Relaxed structures from a DFT study of Ga on C's site in C (Fd-3m)

They can include metastable forms and reference structures, such as a clean host or a free molecule. Learned potentials proposed many of the starting structures, and made any amorphous part.

A periodic cell (C255Ga, charge +1, net moment 2 μB), relaxed in DD-r2SCAN (17.3% exact exchange):
256
Lattice="-7.0916 7.0916 7.0916 7.0916 -7.0916 7.0916 7.0916 7.0916 -7.0916" pbc="T T T"
C 6.201 6.205 -6.202
C 7.086 5.322 -5.318
C 5.316 7.091 -5.315
C 6.201 4.433 -4.432
C 4.431 6.205 -4.43
C 3.547 3.546 -3.545
C 7.087 3.546 -3.546
C 5.317 5.318 -3.546
C 3.547 7.094 -3.545
C 2.663 2.66 -2.658
C 9.732 2.66 -2.658
C 4.432 4.431 -2.66
C 7.971 4.434 -2.662
C 2.665 6.212 -2.657
C 6.203 6.205 -2.661
C 4.433 7.979 -2.66
C 2.659 9.75 -2.66
C 3.547 1.773 -1.773
C 7.087 1.772 -1.772
C 5.318 3.541 -1.778
C 8.857 3.547 -1.771
C 1.783 3.551 -1.767
C 3.548 5.32 -1.774
C 7.09 5.316 -1.777
C 1.774 7.095 -1.772
C 5.319 7.091 -1.776
C 3.545 8.865 -1.774
C 10.597 1.765 -1.733
C 2.661 0.888 -0.886
C 6.201 0.886 -0.886
C 0.913 2.669 -0.857
C 4.432 2.658 -0.887
C 7.971 2.657 -0.884
C 2.666 4.437 -0.882
C 6.204 4.421 -0.897
C 0.89 6.214 -0.88
C 4.435 6.202 -0.89
C 2.658 7.98 -0.888
C 9.712 0.88 -0.849
C -0.001 0 0.004
C 3.545 0.004 -0.002
C 7.086 0 0.004
C 10.629 -0.005 0.014
C 1.783 1.773 0.012
C 5.317 1.772 0
C 8.846 1.772 0.017
C 3.548 3.545 0.002
C 7.09 3.541 -0.003
C 0.004 3.553 0.014
C 1.775 5.321 0.003
C 5.322 5.299 -0.019
C -0.001 7.096 0.004
C 3.546 7.091 -0.003
C 1.76 8.865 -0.011
C 2.653 -0.877 0.882
C 6.201 -0.884 0.887
C 9.744 -0.892 0.896
C 0.886 0.89 0.89
C 4.431 0.888 0.886
C 7.967 0.885 0.897
C 11.52 0.884 0.894
C -0.886 2.662 0.894
C 2.665 2.661 0.893
C 6.203 2.657 0.887
C 9.748 2.657 0.893
C 0.89 4.438 0.896
C 4.435 4.428 0.884
C 7.982 4.423 0.882
C -0.886 6.215 0.897
C 2.662 6.207 0.889
C 6.209 6.168 0.85
C 0.882 7.981 0.887
C 4.44 7.975 0.877
C 2.63 9.761 0.86
C 0.876 11.529 0.882
C 5.345 7.043 1.725
C 3.519 8.87 1.749
C 3.537 -1.759 1.768
C 7.091 -1.77 1.773
C 10.636 -1.775 1.777
C 1.769 0.004 1.774
C 5.316 0.003 1.773
C 8.86 0 1.778
C -0.001 1.774 1.776
C 3.547 1.773 1.776
C 7.086 1.772 1.778
C 10.636 1.772 1.777
C -1.773 3.546 1.777
C 1.774 3.546 1.777
C 5.319 3.543 1.772
C 8.866 3.541 1.774
C -0.001 5.322 1.778
C 3.546 5.316 1.773
C 7.1 5.301 1.764
C -1.773 7.096 1.778
C 1.769 7.092 1.773
C -0.004 8.866 1.773
C -1.775 10.635 1.776
C 1.758 10.645 1.768
C 6.35 7.832 2.514
C 9.752 -2.66 2.662
C 2.621 -2.622 2.654
C 6.202 -2.647 2.662
C 0.875 -0.877 2.659
C 4.428 -0.879 2.658
C 7.977 -0.884 2.663
C -0.889 0.888 2.661
C 2.658 0.889 2.66
C 6.202 0.888 2.662
C 9.749 0.886 2.662
C -2.658 2.657 2.662
C 0.886 2.66 2.662
C 4.433 2.659 2.66
C 7.977 2.657 2.661
C -0.887 4.433 2.662
C 2.658 4.43 2.662
C 6.208 4.425 2.656
C -2.658 6.205 2.661
C 0.882 6.205 2.663
C 4.44 6.195 2.657
C -0.889 7.98 2.662
C 2.646 7.981 2.662
C -2.66 9.749 2.66
C 0.878 9.754 2.658
C 3.505 -3.506 3.538
C 1.755 -1.756 3.545
C 5.316 -1.764 3.547
C 8.875 -1.762 3.547
C -0.005 0.004 3.545
C 3.544 0.004 3.545
C 7.091 0.003 3.547
C -1.774 1.773 3.546
C 1.772 1.773 3.546
C 5.318 1.773 3.546
C 8.864 1.773 3.547
C -3.542 3.541 3.546
C -0.004 3.543 3.547
C 3.545 3.544 3.546
C 7.092 3.543 3.545
C -1.774 5.319 3.547
C 1.76 5.308 3.547
C 5.32 5.311 3.544
C -3.544 7.091 3.545
C -0.004 7.091 3.547
C -1.774 8.864 3.546
C 1.763 8.866 3.547
C 7.115 -3.52 3.552
C 3.519 7.067 3.552
C 4.43 -2.642 4.434
C 8.004 -2.631 4.443
C 2.656 -0.881 4.43
C 6.206 -0.879 4.435
C 0.886 0.887 4.43
C 4.433 0.889 4.43
C 7.977 0.888 4.433
C -0.888 2.658 4.432
C 2.659 2.658 4.432
C 6.204 2.659 4.431
C -2.659 4.431 4.432
C 0.879 4.426 4.434
C 4.431 4.427 4.433
C 7.98 4.428 4.429
C -4.429 6.202 4.429
C -0.889 6.205 4.433
C 2.63 6.178 4.443
C 6.207 6.195 4.424
C -2.66 7.979 4.431
C 0.878 7.976 4.435
C -0.89 9.749 4.43
C 6.34 -4.266 4.599
C 4.265 7.842 4.599
C 7.115 -5.313 5.345
C 3.543 -1.767 5.321
C 7.095 -1.759 5.327
C 1.775 0.001 5.314
C 5.319 0.004 5.32
C 0 1.772 5.316
C 3.55 1.772 5.314
C 7.088 1.773 5.317
C -1.774 3.546 5.317
C 1.77 3.543 5.318
C 5.317 3.544 5.319
C 8.862 3.545 5.316
C -3.546 5.32 5.316
C -0.005 5.316 5.319
C 3.54 5.308 5.324
C 7.091 5.316 5.318
C -5.317 7.091 5.318
C -1.775 7.094 5.317
C 1.758 7.087 5.327
C 5.312 7.067 5.345
C 5.326 -3.506 5.359
C 6.202 -6.203 6.218
C 4.43 -4.431 6.223
C 2.659 -2.66 6.205
C 6.21 -2.622 6.243
C 0.89 -0.891 6.196
C 4.434 -0.881 6.208
C -0.884 0.883 6.199
C 2.669 0.887 6.195
C 6.204 0.889 6.206
C -2.661 2.66 6.201
C 0.888 2.656 6.201
C 4.432 2.658 6.205
C 7.97 2.661 6.199
C -4.438 4.437 6.198
C -0.89 4.432 6.203
C 2.654 4.424 6.21
C 6.202 4.43 6.205
C -2.662 6.212 6.199
C 0.876 6.2 6.211
C 4.421 6.178 6.234
C 5.316 -5.318 7.101
C 3.543 -3.544 7.098
C 1.775 -1.776 7.089
C 5.319 -1.756 7.109
C 0.008 -0.01 7.075
C 3.55 0.001 7.089
C -1.772 1.771 7.085
C 1.791 1.769 7.073
C 5.318 1.773 7.092
C -0.001 3.544 7.089
C 3.546 3.543 7.094
C 7.087 3.546 7.09
C -3.552 3.551 7.081
C -5.323 5.321 7.089
C -1.774 5.33 7.081
C 1.769 5.316 7.095
C 5.317 5.308 7.103
C 0.922 0.881 7.942
C 4.434 -2.657 7.984
C 2.668 -0.891 7.974
C 4.433 0.887 7.978
C -0.885 2.651 7.969
C 2.663 2.656 7.976
C 6.202 2.66 7.978
C 0.883 4.429 7.981
C 4.429 4.426 7.985
C -2.67 4.461 7.951
C 0.047 1.745 8.816
C -1.78 3.571 8.841
C 3.55 -1.776 8.866
C 1.789 -0.01 8.855
C 3.548 1.772 8.864
C 1.775 3.544 8.864
C -2.826 2.825 9.616
C 0.922 -0.923 9.746
C 2.665 0.883 9.748
C 0.895 2.651 9.748
C 2.669 -2.67 9.752
C 1.791 -1.792 10.634
C 0.047 -0.049 10.61
Ga -1.752 1.751 10.616
C 1.779 1.771 10.636
C 0.895 0.883 11.516
C 0.883 -0.884 13.294

A periodic cell (C255Ga, net moment 1 μB), relaxed in DD-r2SCAN (17.3% exact exchange):
256
Lattice="-7.0916 7.0916 7.0916 7.0916 -7.0916 7.0916 7.0916 7.0916 -7.0916" pbc="T T T"
C 7.09 7.091 -7.087
C 6.201 6.202 -6.2
C 7.086 5.322 -5.317
C 5.316 7.091 -5.315
C 6.202 4.432 -4.431
C 4.431 6.204 -4.429
C 6.201 7.98 -4.43
C 4.433 9.748 -4.43
C 3.547 3.546 -3.544
C 7.088 3.546 -3.546
C 5.317 5.319 -3.545
C 3.547 7.094 -3.544
C 5.317 8.864 -3.545
C 2.664 2.66 -2.658
C 9.74 2.659 -2.66
C 4.433 4.432 -2.659
C 7.972 4.435 -2.661
C 2.665 6.212 -2.657
C 6.203 6.206 -2.66
C 4.432 7.979 -2.659
C 2.659 9.75 -2.66
C 3.547 1.774 -1.773
C 7.088 1.772 -1.772
C 5.318 3.542 -1.776
C 8.86 3.545 -1.773
C 1.783 3.55 -1.768
C 3.548 5.321 -1.772
C 7.09 5.316 -1.776
C 1.774 7.095 -1.772
C 5.318 7.092 -1.774
C 3.545 8.865 -1.774
C 10.592 1.749 -1.726
C 2.662 0.888 -0.886
C 6.202 0.888 -0.886
C 13.289 0.881 -0.873
C 0.913 2.665 -0.858
C 4.433 2.659 -0.886
C 7.972 2.657 -0.883
C 11.517 2.653 -0.873
C 2.666 4.437 -0.882
C 6.204 4.425 -0.894
C 9.751 4.43 -0.888
C 0.89 6.213 -0.882
C 4.434 6.205 -0.888
C 2.658 7.981 -0.888
C 9.714 0.885 -0.849
C 3.545 0.005 -0.003
C 7.086 0.001 0.003
C 10.628 -0.009 0.017
C 1.783 1.773 0.012
C 5.317 1.773 0
C 8.844 1.769 0.02
C 12.408 1.771 0.008
C 3.548 3.546 0.003
C 7.09 3.542 -0.002
C 10.635 3.545 0.004
C 0.003 3.55 0.012
C 1.775 5.322 0.004
C 5.321 5.305 -0.013
C -0.001 7.095 0.003
C 3.547 7.094 0
C 1.758 8.868 -0.013
C 2.653 -0.877 0.882
C 6.201 -0.881 0.884
C 9.745 -0.891 0.896
C 0.885 0.888 0.89
C 4.431 0.889 0.886
C 7.966 0.887 0.898
C 11.519 0.883 0.894
C -0.887 2.66 0.893
C 2.665 2.661 0.894
C 6.203 2.658 0.887
C 9.747 2.656 0.892
C 0.89 4.437 0.894
C 4.434 4.43 0.886
C 7.981 4.424 0.883
C -0.886 6.212 0.894
C 2.662 6.209 0.891
C 6.208 6.178 0.86
C 0.884 7.981 0.886
C 4.436 7.983 0.883
C -0.889 9.75 0.887
C 2.631 9.755 0.86
C 0.877 11.528 0.883
C 5.341 7.06 1.742
C 3.513 8.888 1.742
C 3.536 -1.757 1.765
C 7.09 -1.769 1.773
C 10.636 -1.777 1.778
C 1.768 0.005 1.773
C 5.316 0.003 1.773
C 8.86 0 1.778
C -0.001 1.774 1.776
C 3.547 1.774 1.776
C 7.085 1.772 1.778
C 10.635 1.771 1.777
C -1.773 3.546 1.776
C 1.774 3.546 1.777
C 5.318 3.544 1.773
C 8.866 3.541 1.774
C -0.001 5.321 1.777
C 3.547 5.319 1.776
C 7.099 5.305 1.767
C -1.773 7.094 1.776
C 1.772 7.094 1.776
C -0.003 8.865 1.773
C -1.775 10.632 1.778
C 1.758 10.646 1.767
C 9.753 -2.659 2.662
C 2.622 -2.623 2.659
C 6.197 -2.647 2.654
C 0.874 -0.876 2.66
C 4.427 -0.879 2.656
C 7.977 -0.883 2.662
C 2.657 0.889 2.66
C 6.201 0.888 2.662
C 9.749 0.886 2.662
C 0.885 2.659 2.661
C 4.432 2.659 2.661
C 7.976 2.657 2.661
C -0.888 4.432 2.661
C 2.658 4.43 2.663
C 6.207 4.427 2.658
C -2.658 6.204 2.66
C 0.884 6.205 2.663
C 4.436 6.201 2.665
C -0.888 7.979 2.661
C 2.654 7.983 2.665
C -2.659 9.748 2.662
C 0.88 9.753 2.658
C 3.5 -3.499 3.523
C 7.113 -3.523 3.547
C 1.753 -1.754 3.542
C 5.316 -1.765 3.545
C 8.875 -1.761 3.546
C -0.006 0.005 3.545
C 3.544 0.003 3.545
C 7.09 0.002 3.547
C 1.772 1.773 3.546
C 5.317 1.773 3.546
C 8.863 1.773 3.547
C -3.542 3.541 3.545
C -0.005 3.542 3.547
C 3.545 3.544 3.547
C 7.091 3.543 3.546
C -1.773 5.319 3.546
C 5.319 5.313 3.548
C -3.544 7.091 3.545
C -0.003 7.092 3.547
Ga 5.291 8.838 3.52
C -1.774 8.864 3.546
C 1.766 8.866 3.548
C 1.758 5.305 3.55
C 3.513 7.06 3.57
C 4.426 -2.647 4.426
C 8.005 -2.632 4.439
C 2.655 -0.881 4.429
C 6.205 -0.881 4.433
C 0.885 0.888 4.431
C 4.433 0.888 4.43
C 7.977 0.888 4.433
C -0.889 2.658 4.432
C 2.659 2.658 4.432
C 6.203 2.658 4.431
C -2.659 4.432 4.431
C 0.878 4.425 4.433
C 4.43 4.427 4.435
C 7.979 4.428 4.43
C -4.428 6.202 4.429
C -0.889 6.206 4.432
C 2.631 6.178 4.437
C 6.203 6.196 4.432
C -2.659 7.98 4.43
C 0.88 7.976 4.435
C -0.889 9.75 4.431
C 6.364 -4.273 4.592
C 4.3 7.847 4.597
C 7.113 -5.318 5.342
C 5.318 -3.523 5.342
C 3.544 -1.769 5.318
C 7.095 -1.762 5.324
C 1.775 0.001 5.315
C 5.318 0.002 5.319
C -0.001 1.772 5.317
C 3.55 1.772 5.314
C 7.087 1.774 5.316
C -1.775 3.546 5.317
C 1.769 3.542 5.319
C 5.317 3.543 5.32
C 8.861 3.545 5.315
C -3.546 5.322 5.315
C -0.005 5.316 5.319
C 3.539 5.305 5.328
C 7.09 5.315 5.319
C -5.316 7.091 5.318
C -1.775 7.097 5.314
C 1.758 7.085 5.328
C 5.294 7.047 5.366
C 6.21 -2.632 6.233
C 0.889 -0.89 6.198
C 4.433 -0.883 6.206
C -0.885 0.885 6.201
C 2.669 0.887 6.195
C 6.204 0.888 6.205
C -2.662 2.662 6.201
C 0.888 2.657 6.201
C 4.432 2.657 6.205
C 7.969 2.659 6.198
C -4.437 4.436 6.198
C -0.89 4.435 6.201
C 2.654 4.424 6.21
C 6.202 4.428 6.208
C -2.66 6.216 6.195
C 0.877 6.201 6.21
C 4.43 6.169 6.242
C 7.975 6.206 6.204
C 1.775 -1.776 7.089
C 5.318 -1.761 7.104
C 0.007 -0.006 7.078
C 3.55 0 7.088
C -1.773 1.774 7.087
C 1.791 1.769 7.073
C 5.318 1.773 7.092
C -0.002 3.545 7.089
C 3.546 3.541 7.095
C 7.087 3.545 7.09
C -3.553 3.554 7.078
C -5.323 5.322 7.089
C -1.778 5.338 7.073
C 1.768 5.315 7.095
C 5.314 5.3 7.111
C 0.922 0.885 7.943
C -2.662 4.469 7.943
C 4.433 -2.659 7.982
C 2.667 -0.891 7.974
C 4.434 0.886 7.978
C -0.888 2.659 7.969
C 2.663 2.656 7.975
C 0.883 4.43 7.98
C 4.432 4.421 7.989
C 0.046 1.749 8.82
C -1.798 3.593 8.82
C 3.55 -1.777 8.865
C 1.788 -0.009 8.856
C 3.548 1.771 8.864
C 1.775 3.545 8.864
C -0.723 0.756 9.621
C -2.791 2.824 9.621
C 2.665 0.883 9.748
C 0.898 2.653 9.746
C 2.669 -2.67 9.752
C 0.922 -0.922 9.75
C 1.791 -1.792 10.634
C 0.046 -0.045 10.614
C 1.779 1.771 10.636
C 0.898 0.881 11.518

A periodic cell (C255Ga, charge -1), relaxed in DD-r2SCAN (17.3% exact exchange):
256
Lattice="-7.0916 7.0916 7.0916 7.0916 -7.0916 7.0916 7.0916 7.0916 -7.0916" pbc="T T T"
C 6.202 6.203 -6.201
C 7.086 5.322 -5.318
C 5.316 7.091 -5.316
C 6.203 4.432 -4.431
C 4.432 6.205 -4.43
C 3.547 3.546 -3.544
C 7.089 3.546 -3.546
C 5.318 5.319 -3.545
C 3.549 7.096 -3.544
C 2.663 2.661 -2.657
C 4.433 4.432 -2.66
C 7.974 4.434 -2.661
C 2.668 6.215 -2.659
C 6.203 6.205 -2.66
C 4.433 7.98 -2.66
C 3.547 1.774 -1.772
C 7.089 1.772 -1.772
C 5.319 3.541 -1.777
C 8.862 3.544 -1.774
C 1.785 3.553 -1.765
C 3.549 5.322 -1.773
C 7.09 5.315 -1.777
C 1.775 7.096 -1.773
C 5.319 7.092 -1.774
C 3.545 8.866 -1.774
C 10.599 1.748 -1.735
C 2.662 0.889 -0.884
C 6.203 0.887 -0.886
C 9.718 0.887 -0.854
C 0.917 2.659 -0.854
C 4.433 2.659 -0.886
C 7.974 2.657 -0.884
C 2.666 4.436 -0.882
C 6.204 4.423 -0.896
C 0.889 6.213 -0.882
C 4.434 6.203 -0.889
C 2.656 7.981 -0.889
C -0.003 0.002 0.002
C 3.545 0.004 -0.003
C 7.086 0 0.004
C 10.629 -0.007 0.014
C 1.789 1.777 0.017
C 5.318 1.773 0
C 8.847 1.769 0.017
C 3.549 3.546 0.004
C 7.09 3.541 -0.003
C 0.006 3.553 0.014
C 1.775 5.322 0.004
C 5.322 5.302 -0.016
C -0.001 7.096 0.004
C 3.547 7.093 -0.001
C 1.755 8.869 -0.016
C 2.654 -0.879 0.883
C 6.202 -0.883 0.885
C 9.746 -0.89 0.894
C 0.887 0.889 0.89
C 4.432 0.888 0.887
C 7.967 0.887 0.896
C 11.521 0.884 0.891
C -0.886 2.661 0.891
C 2.668 2.659 0.896
C 6.203 2.658 0.887
C 9.748 2.657 0.89
C 0.889 4.436 0.894
C 4.434 4.429 0.885
C 7.981 4.425 0.883
C -0.888 6.215 0.896
C 2.661 6.208 0.889
C 6.204 6.173 0.855
C 0.882 7.98 0.885
C 4.433 7.98 0.88
C 2.626 9.75 0.855
C 0.878 11.528 0.883
C 5.342 7.054 1.736
C 3.507 8.889 1.736
C 3.538 -1.76 1.766
C 7.089 -1.772 1.775
C 10.636 -1.776 1.778
C 1.769 0.004 1.773
C 5.317 0.002 1.773
C 8.86 0 1.778
C -0.001 1.774 1.775
C 3.549 1.774 1.778
C 7.086 1.772 1.778
C 10.636 1.772 1.775
C -1.773 3.546 1.775
C 1.775 3.546 1.778
C 5.319 3.544 1.773
C 8.867 3.541 1.773
C -0.001 5.322 1.778
C 3.547 5.317 1.775
C 7.098 5.305 1.766
C -1.773 7.096 1.778
C 1.77 7.093 1.775
C -0.003 8.866 1.773
C -1.775 10.633 1.778
C 1.758 10.644 1.766
C 6.202 -2.653 2.662
C 9.753 -2.658 2.662
C 2.627 -2.628 2.66
C 0.876 -0.877 2.66
C 4.429 -0.882 2.658
C 7.979 -0.883 2.662
C -0.889 0.888 2.661
C 2.658 0.888 2.66
C 6.202 0.887 2.662
C 9.75 0.887 2.661
C -2.659 2.657 2.661
C 0.885 2.659 2.661
C 4.433 2.658 2.662
C 7.977 2.658 2.66
C -0.888 4.432 2.661
C 2.656 4.429 2.662
C 6.206 4.428 2.658
C -2.659 6.205 2.66
C 0.882 6.203 2.662
C 4.433 6.199 2.662
C -0.889 7.98 2.662
C 2.652 7.98 2.662
C -2.659 9.749 2.662
C 0.881 9.753 2.658
C 3.507 -3.509 3.522
C 1.755 -1.756 3.542
C 5.318 -1.768 3.546
C -0.006 0.004 3.545
C 3.545 0.002 3.545
C 7.091 0.002 3.547
C -1.774 1.773 3.546
C 1.772 1.773 3.546
C 5.318 1.773 3.546
C 8.863 1.773 3.546
C -3.542 3.541 3.545
C -0.006 3.541 3.547
C 3.545 3.544 3.547
C 7.091 3.544 3.545
C -1.774 5.319 3.546
C 5.318 5.314 3.546
C -3.545 7.091 3.545
C -0.003 7.091 3.547
C -1.774 8.864 3.546
C 1.767 8.864 3.546
C 7.128 -3.508 3.571
C 8.88 -1.756 3.551
C 1.755 5.302 3.551
C 3.507 7.054 3.571
C 4.433 -2.653 4.431
C 8.009 -2.628 4.432
C 2.657 -0.883 4.43
C 6.206 -0.882 4.435
C 0.885 0.887 4.431
C 4.433 0.887 4.431
C 7.977 0.888 4.432
C -0.889 2.657 4.432
C 2.658 2.658 4.432
C 6.202 2.658 4.431
C 9.75 2.659 4.431
C -2.66 4.432 4.431
C 0.876 4.423 4.432
C 4.429 4.428 4.435
C 7.979 4.429 4.43
C -4.43 6.203 4.43
C -0.889 6.205 4.432
C 2.626 6.173 4.432
C 6.202 6.199 4.431
C -2.659 7.98 4.431
C 0.881 7.976 4.435
C -0.889 9.749 4.431
C 2.652 9.749 4.431
C 6.343 -4.294 4.571
C 4.293 7.839 4.571
C 3.547 -1.772 5.317
C 7.098 -1.76 5.326
C 1.775 0 5.315
C 5.319 0.002 5.319
C -0.001 1.772 5.317
C 3.549 1.772 5.315
C 7.086 1.774 5.315
C -1.775 3.546 5.317
C 1.769 3.541 5.319
C 5.317 3.544 5.319
C 8.86 3.546 5.315
C -3.547 5.322 5.315
C -0.006 5.315 5.319
C 3.538 5.305 5.326
C 7.089 5.317 5.317
C -5.319 7.093 5.317
C -1.775 7.096 5.315
C 1.758 7.084 5.326
C 7.128 -5.294 5.357
C 5.342 -3.509 5.357
C 5.293 7.054 5.357
C 6.202 -6.203 6.212
C 4.433 -4.434 6.212
C 2.661 -2.662 6.203
C 6.204 -2.628 6.237
C 0.889 -0.89 6.198
C 4.434 -0.883 6.207
C -0.886 0.884 6.201
C 2.668 0.887 6.196
C 6.203 0.888 6.205
C -2.662 2.661 6.201
C 0.887 2.657 6.202
C 4.432 2.658 6.205
C 7.967 2.659 6.196
C -4.437 4.436 6.198
C -0.89 4.434 6.202
C 2.655 4.425 6.209
C 6.202 4.429 6.207
C -2.66 6.215 6.196
C 0.878 6.201 6.209
C 4.432 6.173 6.237
C 5.318 -5.319 7.097
C 3.547 -3.548 7.093
C 1.775 -1.777 7.088
C 5.322 -1.756 7.109
C 0.006 -0.007 7.079
C 3.549 0 7.089
C -1.774 1.773 7.087
C 1.789 1.769 7.075
C 5.318 1.773 7.092
C -0.003 3.544 7.091
C 3.545 3.541 7.095
C 7.086 3.546 7.089
C -3.554 3.553 7.079
C -5.323 5.322 7.088
C -1.778 5.336 7.075
C 1.768 5.315 7.096
C 5.313 5.302 7.109
C 0.917 0.887 7.947
C -2.66 4.464 7.947
C 4.434 -2.658 7.982
C 2.666 -0.89 7.975
C 4.433 0.887 7.979
C -0.89 2.657 7.972
C 2.662 2.657 7.977
C 6.203 2.659 7.979
C 0.883 4.43 7.981
C 4.432 4.423 7.988
C 0.036 1.748 8.828
C -1.799 3.583 8.828
C 3.549 -1.776 8.865
C 1.785 -0.007 8.858
C 3.547 1.772 8.865
C 1.773 3.544 8.867
C -0.749 0.748 9.613
C -2.799 2.798 9.613
C 2.663 0.884 9.75
C 2.668 -2.669 9.752
C 0.917 -0.918 9.752
C 0.892 2.657 9.753
C 1.789 -1.79 10.634
C 0.036 -0.037 10.613
Ga -1.774 1.773 10.638
C 1.776 1.773 10.638
C 0.892 0.888 11.522
C 0.883 -0.884 13.295
